Relaxed structures: P42/mnm MoO2(100) on Fm-3m PtIn2(110)

9 cells of MoO2(100) on 4 of PtIn2(110), with [001] along [1-1-2]; the film is strained by +0.1% and −3.6% in the plane and +1.4% along its normal. The learned potential PET-MAD placed the film on the substrate, for up to three pairs of terminations. DFT then relaxed up to 6 Å on each side of the interface, with the rest of the substrate held and the rest of the film rigid, and the same atoms of each slab alone.

The interface (48 In, 45 Mo, 90 O and 24 Pt atoms), relaxed in r2SCAN+rVV10:
207
Lattice="4.5161 6.3868 0 -13.5483 6.3868 0 0 0 40.32" pbc="T T F"
In -0.002 1.643 7.138
In -9.034 4.732 7.139
In -4.518 4.732 7.139
In -0.002 4.732 7.139
In -9.034 8.03 7.138
In -4.518 8.03 7.138
In -0.002 8.03 7.138
In -9.034 11.118 7.139
Pt -2.26 3.189 7.251
Pt 2.256 3.189 7.251
Pt -6.776 9.576 7.251
Pt -2.26 9.576 7.251
In -2.26 1.582 9.426
In -6.773 4.801 9.421
In -2.257 4.801 9.421
In 2.259 4.801 9.421
Pt -9.033 6.383 9.379
Pt -4.517 6.383 9.379
Pt -0.001 6.383 9.379
In -11.292 7.969 9.426
In -6.776 7.969 9.426
In -2.26 7.969 9.426
In -6.773 11.187 9.421
Pt -9.033 12.77 9.379
In 0 1.597 11.654
Pt -6.774 3.193 11.654
Pt -2.258 3.193 11.654
Pt 2.258 3.193 11.654
In -9.032 4.79 11.654
In -4.516 4.79 11.654
In 0 4.79 11.654
In -9.032 7.983 11.654
In -4.516 7.983 11.654
In 0 7.983 11.654
Pt -6.774 9.58 11.654
In -9.032 11.177 11.654
In -2.248 1.624 13.919
In -6.756 4.776 13.934
In -2.247 4.796 13.911
In 2.257 4.767 13.918
Pt -9.031 6.373 13.884
Pt -4.516 6.399 13.878
Pt 0.017 6.406 13.892
In -11.286 7.981 13.913
In -6.793 7.997 13.938
In -2.268 8.008 13.928
In -6.759 11.146 13.931
Pt -9.035 12.759 13.882
In 0.008 1.599 16.073
In -9.039 4.791 16.143
In -4.489 4.849 16.149
In 0.026 4.795 16.096
In -4.504 7.979 16.14
In 0.042 8.02 16.1
In -9.069 11.123 16.08
Pt -2.232 3.253 16.244
In -9.042 7.912 16.172
Pt -11.296 9.531 16.248
Pt -6.744 3.21 16.273
Pt -6.793 9.544 16.282
Pt -9.018 12.728 18.206
In -2.239 1.509 18.311
Pt -9.012 6.329 18.347
Pt -4.517 6.442 18.316
Pt 0.023 6.383 18.273
In -2.204 7.867 18.341
In -6.782 11.272 18.338
In -6.711 4.84 18.432
In 2.276 4.785 18.464
In -6.839 7.973 18.519
In -2.13 4.751 18.568
In -11.423 8.021 18.553
O -1.786 1.255 20.434
O -0.082 3.252 20.447
O -5.813 4.104 20.411
O -2.659 8.272 20.436
O -4.08 6.065 20.47
O -9.436 6.655 20.505
O -7.865 8.764 20.461
O -6.481 10.969 20.486
O 2.06 4.954 20.621
Mo -0.985 2.311 21.886
Mo 0.563 4.428 21.857
Mo -5.026 5.141 21.899
Mo -10.496 5.829 21.917
Mo 2.015 6.51 21.871
Mo -3.5 7.263 21.905
Mo -8.982 7.963 21.888
Mo -2.016 9.413 21.896
Mo -7.499 10.065 21.9
O -2.725 1.926 22.738
O -1.202 4.044 22.75
O -10.755 7.607 22.711
O -9.249 9.734 22.729
O -7.766 11.865 22.686
O -6.748 4.766 22.774
O 0.348 6.144 22.833
O -5.217 6.878 22.783
O -3.716 9.015 22.786
O 0.11 1.515 23.125
O -3.901 4.348 23.124
O -2.368 6.47 23.11
O -0.883 8.603 23.112
O 1.596 3.661 23.191
O -9.427 5.064 23.176
O 3.09 5.8 23.208
O -7.915 7.199 23.173
O -6.41 9.319 23.165
Mo -3.758 2.654 24.312
Mo -2.251 4.783 24.321
Mo -0.745 6.916 24.316
Mo -11.79 8.338 24.316
Mo -10.297 10.474 24.323
Mo -8.784 12.594 24.315
Mo -7.777 5.502 24.355
Mo -6.276 7.628 24.352
Mo -4.766 9.753 24.358
O -2.088 3.071 25.35
O -11.615 6.614 25.338
O -10.116 8.744 25.344
O -8.603 10.877 25.34
O -7.609 3.785 25.367
O -0.592 5.2 25.362
O -6.106 5.912 25.368
O 0.923 7.337 25.359
O -4.599 8.04 25.369
O -0.833 0.593 25.698
O 0.665 2.716 25.696
O -4.863 3.436 25.679
O 2.171 4.85 25.704
O -3.357 5.567 25.678
O -8.871 6.27 25.707
O -1.857 7.701 25.685
O -7.367 8.402 25.706
O -5.859 10.528 25.708
Mo -0.994 2.299 26.781
Mo 0.512 4.427 26.781
Mo -5.008 5.137 26.781
Mo -10.528 5.847 26.781
Mo 2.017 6.556 26.781
Mo -3.503 7.266 26.781
Mo -9.022 7.976 26.781
Mo -1.997 9.395 26.781
Mo -7.517 10.104 26.781
O -2.631 1.858 27.893
O -1.126 3.986 27.893
O -6.646 4.696 27.893
O 0.379 6.115 27.893
O -5.14 6.825 27.893
O -10.66 7.535 27.893
O -3.635 8.954 27.893
O -9.155 9.664 27.893
O -7.649 11.792 27.893
O 0.123 1.505 28.206
O 1.629 3.634 28.206
O -3.891 4.344 28.206
O -9.411 5.053 28.206
O 3.134 5.763 28.206
O -2.386 6.472 28.206
O -7.905 7.182 28.206
O -0.88 8.601 28.206
O -6.4 9.311 28.206
Mo -3.742 2.641 29.235
Mo -2.237 4.77 29.235
Mo -7.756 5.479 29.235
Mo -0.731 6.899 29.235
Mo -6.251 7.608 29.235
Mo -11.771 8.318 29.235
Mo -4.746 9.737 29.235
Mo -10.265 10.447 29.235
Mo -8.76 12.576 29.235
O -2.113 3.087 30.419
O -7.633 3.796 30.419
O -0.607 5.215 30.419
O -6.127 5.925 30.419
O -11.647 6.635 30.419
O 0.898 7.344 30.419
O -4.622 8.054 30.419
O -10.141 8.764 30.419
O -8.636 10.893 30.419
O -0.785 0.556 30.809
O 0.72 2.685 30.809
O -4.799 3.395 30.809
O 2.226 4.814 30.809
O -3.294 5.524 30.809
O -8.814 6.234 30.809
O -1.789 7.653 30.809
O -7.308 8.362 30.809
O -5.803 10.491 30.809
Mo -1.004 2.306 31.68
Mo 0.501 4.435 31.68
Mo -5.019 5.145 31.68
Mo -10.538 5.855 31.68
Mo 2.006 6.564 31.68
Mo -3.513 7.274 31.68
Mo -9.033 7.984 31.68
Mo -2.008 9.403 31.68
Mo -7.528 10.113 31.68
O -1.908 1.346 33.056
O -0.403 3.474 33.056
O -5.923 4.184 33.056
O 1.103 5.603 33.056
O -4.417 6.313 33.056
O -9.937 7.023 33.056
O -2.912 8.442 33.056
O -8.431 9.152 33.056
O -6.926 11.28 33.056

The strained slab of P42/mnm MoO2(100) alone (45 Mo and 90 O atoms), relaxed in r2SCAN+rVV10:
135
Lattice="4.5161 6.3868 0 -13.5483 6.3868 0 0 0 25.6" pbc="T T F"
O -1.437 1.03 6.584
O 0.068 3.159 6.584
O -5.451 3.868 6.584
O 1.573 5.288 6.584
O -3.946 5.998 6.584
O -9.466 6.707 6.584
O -2.441 8.126 6.584
O -7.96 8.836 6.584
O -6.455 10.965 6.584
Mo -0.965 2.293 7.943
Mo 0.541 4.421 7.944
Mo -4.979 5.131 7.943
Mo -10.499 5.841 7.943
Mo 2.046 6.55 7.943
Mo -3.474 7.26 7.943
Mo -8.993 7.97 7.943
Mo -1.968 9.389 7.944
Mo -7.488 10.099 7.943
O -2.784 1.982 8.641
O -1.279 4.111 8.641
O -6.798 4.821 8.641
O 0.227 6.24 8.641
O -5.293 6.949 8.641
O -10.813 7.659 8.641
O -3.788 9.078 8.641
O -9.307 9.788 8.641
O -7.802 11.917 8.641
O 0.09 1.547 9.223
O 1.595 3.676 9.223
O -3.925 4.386 9.223
O -9.444 5.095 9.223
O 3.101 5.805 9.223
O -2.419 6.515 9.223
O -7.939 7.224 9.223
O -0.914 8.644 9.223
O -6.433 9.353 9.223
Mo -3.716 2.642 10.352
Mo -2.21 4.771 10.352
Mo -7.73 5.48 10.352
Mo -0.705 6.899 10.352
Mo -6.225 7.609 10.352
Mo -11.745 8.319 10.352
Mo -4.719 9.738 10.352
Mo -10.239 10.448 10.352
Mo -8.734 12.577 10.352
O -2.02 3.039 11.34
O -7.539 3.749 11.34
O -0.514 5.168 11.34
O -6.034 5.878 11.34
O -11.554 6.588 11.34
O 0.991 7.297 11.34
O -4.529 8.007 11.34
O -10.048 8.716 11.34
O -8.543 10.845 11.34
O -0.767 0.556 11.728
O 0.738 2.685 11.728
O -4.781 3.395 11.728
O 2.244 4.814 11.728
O -3.276 5.524 11.728
O -8.796 6.234 11.728
O -1.771 7.653 11.728
O -7.29 8.362 11.728
O -5.785 10.491 11.728
Mo -0.94 2.276 12.799
Mo 0.566 4.405 12.799
Mo -4.954 5.114 12.799
Mo -10.474 5.824 12.799
Mo 2.071 6.534 12.799
Mo -3.449 7.243 12.799
Mo -8.969 7.953 12.799
Mo -1.943 9.372 12.799
Mo -7.463 10.082 12.799
O -2.578 1.835 13.911
O -1.072 3.964 13.911
O -6.592 4.673 13.911
O 0.433 6.093 13.911
O -5.087 6.802 13.911
O -10.606 7.512 13.911
O -3.581 8.931 13.911
O -9.101 9.641 13.911
O -7.596 11.77 13.911
O 0.177 1.482 14.224
O 1.682 3.611 14.224
O -3.837 4.321 14.224
O -9.357 5.031 14.224
O 3.188 5.74 14.224
O -2.332 6.45 14.224
O -7.852 7.16 14.224
O -0.827 8.579 14.224
O -6.346 9.288 14.224
Mo -3.688 2.618 15.253
Mo -2.183 4.747 15.253
Mo -7.703 5.457 15.253
Mo -0.678 6.876 15.253
Mo -6.197 7.586 15.253
Mo -11.717 8.295 15.253
Mo -4.692 9.715 15.253
Mo -10.212 10.424 15.253
Mo -8.706 12.553 15.253
O -2.059 3.064 16.436
O -7.579 3.773 16.436
O -0.554 5.193 16.436
O -6.073 5.902 16.436
O -11.593 6.612 16.436
O 0.952 7.322 16.436
O -4.568 8.031 16.436
O -10.088 8.741 16.436
O -8.582 10.87 16.436
O -0.731 0.534 16.827
O 0.774 2.663 16.827
O -4.746 3.372 16.827
O 2.279 4.792 16.827
O -3.24 5.501 16.827
O -8.76 6.211 16.827
O -1.735 7.63 16.827
O -7.255 8.34 16.827
O -5.749 10.469 16.827
Mo -0.951 2.284 17.698
Mo 0.555 4.413 17.698
Mo -4.965 5.122 17.698
Mo -10.485 5.832 17.698
Mo 2.06 6.542 17.698
Mo -3.46 7.251 17.698
Mo -8.979 7.961 17.698
Mo -1.954 9.38 17.698
Mo -7.474 10.09 17.698
O -1.855 1.323 19.073
O -0.349 3.452 19.073
O -5.869 4.162 19.073
O 1.156 5.581 19.073
O -4.363 6.29 19.073
O -9.883 7 19.073
O -2.858 8.419 19.073
O -8.378 9.129 19.073
O -6.872 11.258 19.073
